Relaxed structures from a DFT study of the gas-phase ligand exchange PtCl2(CO)2 + BH3 → PtHCl(CO)2 + BH2Cl

They can include metastable forms and fragments. Learned potentials proposed many of the starting structures.

The products' complex (1 B, 2 C, 2 Cl, 3 H, 2 O and 1 Pt atoms, singlet), relaxed in ωB97X-D3(BJ):
11
pbc="F F F"
Pt 0.689 -1.052 0.19
C -0.196 -0.189 -1.461
O -0.634 0.184 -2.427
C 2.05 -1.956 -0.717
O 2.889 -2.518 -1.229
Cl -0.839 -0.14 1.685
Cl 0.148 2.372 0.163
B -1.412 1.609 0.773
H -1.917 2.2 1.681
H 1.332 -1.718 1.461
H -2.111 1.207 -0.118

The reactants' complex (1 B, 2 C, 2 Cl, 3 H, 2 O and 1 Pt atoms, singlet), relaxed in ωB97X-D3(BJ):
11
pbc="F F F"
Pt 0.046 1.165 -0.517
C -0.21 -0.651 -1.117
O -0.371 -1.661 -1.587
C -0.108 1.917 -2.259
O -0.194 2.402 -3.273
Cl 0.346 3.32 0.159
Cl 0.268 0.504 1.67
B 0.072 -1.579 1.726
H 0.208 -1.773 2.904
H 0.986 -1.922 1.013
H -1.042 -1.724 1.28
